Relaxed structures from a DFT study of a free-standing (011) film of 5 cation layers cut from non-polar orthorhombic (Pbcn) Hf0.5Zr0.5O2; indexed on a 4.9 × 5.7 × 5.2 Å cell, Hf and Zr in alternate planes, bare

They can include metastable forms, forms that only their symmetry keeps from distorting, and reference structures, such as a clean host or a free molecule. Many lattices were held, and may come from another functional. Learned potentials proposed many of the starting structures, and made any amorphous part.

A film (5 Hf, 20 O and 5 Zr atoms), relaxed in r2SCAN+rVV10:
30
Lattice="4.9491 0 0 0 7.7174 0 0 0 23.4" pbc="T T F"
O 0.993 2.277 7.021
O 3.826 5.051 7.347
Zr 2.448 3.598 7.43
O 0.952 7.207 8.018
Hf 0.196 1.223 8.54
O 3.489 2.554 8.696
Zr 4.833 5.805 8.905
O 1.432 4.277 8.968
O 3.756 7.548 9.417
O 1.303 1.581 10.133
Hf 2.52 3.371 10.545
O 3.821 4.881 10.58
O 1.07 6.316 10.83
Zr 2.493 0.001 11.006
O 3.593 1.876 11.4
O 1.132 3.687 11.94
Hf 0.013 5.486 12.374
O 3.58 6.942 12.557
O 1.393 0.671 12.808
Zr 0.063 2.15 12.779
O 3.804 3.969 13.252
O 1.293 5.74 13.915
O 3.9 1.234 14.386
Hf 2.372 7.432 14.443
O 1.015 2.974 14.678
Zr 2.707 4.3 14.885
O 3.427 6.045 15.38
Hf 4.936 1.891 15.893
O 1.365 0.462 15.987
O 3.524 3.221 16.379

A film (5 Hf, 20 O and 5 Zr atoms), relaxed in r2SCAN+rVV10:
30
Lattice="4.9491 0 0 0 7.7174 0 0 0 23" pbc="T T F"
O 0.652 7.427 6.982
O 3.654 2.804 7.439
O 1.342 4.367 7.717
Hf 4.679 1.238 7.946
Zr 0.052 5.808 7.939
O 3.461 7.37 8.259
O 1.368 1.639 8.996
Hf 2.501 3.429 8.989
O 3.792 4.891 9.475
O 0.936 6.383 9.698
Zr 2.398 0.052 9.877
O 3.796 1.778 9.964
O 1.159 3.74 10.745
Hf 4.88 5.358 11.288
O 3.573 6.93 11.334
O 1.4 0.697 11.631
Zr 0.081 2.26 11.64
O 3.813 3.888 12.183
O 1.164 5.842 12.93
Hf 2.531 7.502 13.059
O 3.953 1.232 13.258
O 1.135 2.733 13.506
Zr 2.478 4.168 13.99
O 3.591 5.995 13.96
O 1.459 0.269 14.657
Hf 4.873 1.77 14.945
Zr 0.252 6.385 15.076
O 3.692 3.296 15.257
O 1.369 4.866 15.537
O 4.302 0.204 16.018
